Relaxed point defects in MgInI3 (Pnma)

Each is one defect in a periodic cell, named by the atoms that it adds and removes. Nearby atoms may have rearranged, and its site needn't be the most stable one. Unless it was free, the lattice is the bulk crystal's, which may come from another functional.

In in place of one I atom (I35In13Mg12, charge -1, atomic moments summing to 0.4 μB), relaxed in r2SCAN:
60
Lattice="10.4934 0 0 0 12.8919 0 0 0 16.4444" pbc="T T T"
I 7.052 9.608 0.027
I 7.113 1.009 0.052
I 7.141 5.291 0.053
Mg 1.697 0.99 0.699
Mg 1.752 9.557 0.811
Mg 1.66 5.364 0.924
I 10.229 7.536 1.638
I 10.303 11.731 1.595
I 10.326 3.084 1.729
In 4.673 12.516 2.664
In 5.809 6.427 3.125
In 4.672 3.298 3.217
I 3.042 9.758 3.311
I 2.439 5.504 3.646
In 2.284 1.391 3.839
I 7.634 9.641 4.507
I 8.248 1.058 4.85
I 8.372 5.415 4.908
In 0.429 12.012 4.935
In 0.136 8.778 5.169
In 0.162 3.167 5.595
I 4.985 11.902 6.537
I 5.122 3.252 6.625
I 5.012 7.445 6.577
Mg 6.93 9.665 7.227
Mg 7.015 1.023 7.396
Mg 7.043 5.429 7.415
I 1.835 5.369 8.143
I 1.837 1.072 8.156
I 1.87 9.666 8.168
I 8.69 7.606 8.338
I 8.663 11.753 8.323
I 8.689 3.213 8.47
Mg 3.577 3.247 9.139
Mg 3.591 7.501 9.134
Mg 3.61 11.805 9.115
I 5.48 9.653 9.897
I 5.468 1.073 9.956
I 5.486 5.364 9.993
In 10.484 1.035 10.952
In 10.488 5.377 10.982
In 10.455 9.663 10.961
I 2.374 3.211 11.718
I 2.387 7.504 11.718
I 2.413 11.805 11.701
I 7.674 3.187 12.932
I 7.693 7.449 12.913
I 7.617 11.766 12.898
In 5.27 1.056 13.589
In 5.259 5.328 13.649
In 5.262 9.553 13.616
I 0.213 1.018 14.661
I 0.232 9.62 14.675
I 0.247 5.285 14.765
Mg 8.844 3.143 15.536
Mg 8.83 7.489 15.528
Mg 8.772 11.715 15.496
I 3.432 11.767 16.148
I 3.446 3.2 16.426
I 3.435 7.409 16.351

In in place of one I atom (I35In13Mg12, charge -3, atomic moments summing to 0.4 μB), relaxed in r2SCAN:
60
Lattice="10.4934 0 0 0 12.8919 0 0 0 16.4444" pbc="T T T"
I 7.143 1.075 0.13
I 7.119 5.362 0.135
I 7.098 9.681 0.125
Mg 1.618 1.07 0.847
Mg 1.742 5.361 0.797
Mg 1.745 9.695 0.835
I 10.289 3.296 1.645
I 10.287 11.774 1.643
I 10.359 7.508 1.673
In 5.593 7.622 2.723
In 5.381 2.994 3.003
In 5.481 11.898 3.077
I 3.073 5.341 3.325
I 3.015 9.709 3.362
I 2.615 1.1 3.517
I 7.541 5.322 4.427
I 7.693 9.717 4.455
I 8.267 1.124 4.753
In 0.276 5.864 5.218
In 0.569 12.037 5.915
In 0.483 2.858 6.096
I 4.893 11.878 6.447
I 4.794 3.138 6.486
I 4.731 7.573 6.481
Mg 6.645 5.487 7.101
Mg 6.8 9.703 7.115
Mg 6.888 1.024 7.22
I 8.518 7.54 7.927
I 8.427 3.404 8.068
In 1.633 1.046 8.169
I 8.594 11.771 8.182
I 1.755 5.48 8.396
I 1.73 9.586 8.396
Mg 3.59 7.604 9.24
Mg 3.606 3.089 9.293
Mg 3.335 11.9 9.268
I 5.487 5.397 9.814
I 5.505 9.72 9.823
I 5.621 1.062 9.873
In 0.399 2.695 10.259
In 10.235 5.544 11.072
In 10.089 8.779 11.083
I 2.705 7.493 11.934
I 2.668 11.838 11.982
I 2.941 3.24 12.08
I 7.589 3.252 12.979
I 7.632 11.78 12.971
I 7.508 7.528 13.053
In 4.951 9.772 13.528
In 5.084 0.969 13.592
In 5.115 5.347 13.708
I 0.215 1.088 14.703
I 0.213 5.377 14.66
I 0.214 9.64 14.713
Mg 8.817 3.2 15.531
Mg 8.819 11.829 15.533
Mg 8.817 7.533 15.597
I 3.429 7.524 16.24
I 3.443 3.179 16.337
I 3.428 11.869 16.323

In in place of one Mg atom (I36In13Mg11, charge +1), loosely relaxed in r2SCAN:
60
Lattice="10.4934 0 0 0 12.8919 0 0 0 16.4444" pbc="T T T"
I 7.058 1.072 0.085
I 7.043 5.356 0.128
I 7.045 9.684 0.123
In 1.683 1.08 0.882
Mg 1.67 5.44 0.872
Mg 1.671 9.609 0.872
I 10.243 3.214 1.739
I 10.248 7.526 1.746
I 10.245 11.828 1.737
In 5.25 7.514 2.842
In 5.401 3.289 2.931
In 5.388 11.748 2.912
I 2.849 1.076 3.514
I 2.854 5.356 3.469
I 2.861 9.686 3.467
I 8.083 1.075 4.737
I 8.072 5.367 4.721
I 8.076 9.675 4.725
In 10.481 7.521 5.444
In 10.471 3.237 5.506
In 10.468 11.802 5.508
I 5.011 3.218 6.49
I 5.012 7.523 6.504
I 5.01 11.825 6.489
Mg 6.912 1.074 7.343
Mg 6.909 5.382 7.341
Mg 6.91 9.663 7.342
I 1.815 1.074 8.111
I 1.813 5.373 8.119
I 1.812 9.67 8.122
I 8.664 3.227 8.315
I 8.67 7.519 8.308
I 8.666 11.818 8.319
Mg 3.565 3.231 9.097
Mg 3.569 7.523 9.099
Mg 3.565 11.81 9.096
I 5.456 1.074 9.917
I 5.465 5.367 9.924
I 5.469 9.673 9.923
In 0.028 1.078 10.961
In 0.026 5.385 11.012
In 0.018 9.659 11.02
I 2.402 3.224 11.706
I 2.428 7.52 11.723
I 2.399 11.819 11.704
I 7.681 3.22 12.922
I 7.683 11.821 12.927
I 7.622 7.52 12.976
In 5.276 1.076 13.523
In 5.254 5.357 13.559
In 5.252 9.686 13.554
I 0.227 1.074 14.727
I 0.202 5.369 14.753
I 0.204 9.67 14.753
Mg 8.757 3.249 15.556
Mg 8.797 7.518 15.59
Mg 8.761 11.79 15.556
I 3.425 3.224 16.329
I 3.435 7.523 16.323
I 3.427 11.826 16.327

In in place of one Mg atom (I36In13Mg11, charge -1), loosely relaxed in r2SCAN:
60
Lattice="10.4934 0 0 0 12.8919 0 0 0 16.4444" pbc="T T T"
I 7.097 5.495 0.016
I 7.107 9.561 0.035
I 7.031 1.073 0.167
Mg 1.653 5.351 0.844
In 1.812 1.083 0.882
Mg 1.661 9.685 0.851
I 10.12 3.444 1.713
I 10.302 7.52 1.659
I 10.139 11.603 1.714
In 5.228 3.234 2.845
In 5.201 7.504 2.774
In 5.242 11.799 2.832
I 2.806 5.368 3.501
I 2.828 9.664 3.499
I 3.087 1.065 3.883
I 8.083 1.076 4.736
I 8.131 5.398 4.786
I 8.117 9.642 4.779
In 0.044 3.207 5.315
In 0.028 11.826 5.32
In 0.036 7.523 5.414
I 5.079 3.266 6.543
I 5.055 7.52 6.514
I 5.082 11.778 6.549
Mg 6.948 1.077 7.377
Mg 6.947 5.376 7.4
Mg 6.946 9.666 7.401
I 1.848 1.074 8.116
I 1.823 5.364 8.104
I 1.827 9.679 8.105
I 8.706 3.22 8.328
I 8.708 11.825 8.328
I 8.704 7.523 8.366
Mg 3.581 3.222 9.101
Mg 3.557 7.523 9.072
Mg 3.584 11.82 9.102
I 5.487 1.078 9.945
I 5.454 5.398 9.961
I 5.457 9.645 9.961
In 10.486 1.072 11.076
In 10.418 5.35 11.065
In 10.407 9.709 11.074
I 2.289 7.524 11.646
I 2.414 3.221 11.708
I 2.419 11.825 11.705
I 7.845 7.521 12.799
I 7.411 3.267 13.014
I 7.423 11.78 13.01
In 5.182 5.563 13.721
In 5.218 9.471 13.723
In 5.06 1.071 13.807
I 10.477 1.071 14.521
I 0.247 5.333 14.636
I 0.253 9.708 14.641
Mg 8.916 7.525 15.447
Mg 8.759 3.235 15.544
Mg 8.767 11.809 15.545
I 3.662 3.567 16.202
I 3.663 11.484 16.212
I 3.392 7.521 16.386
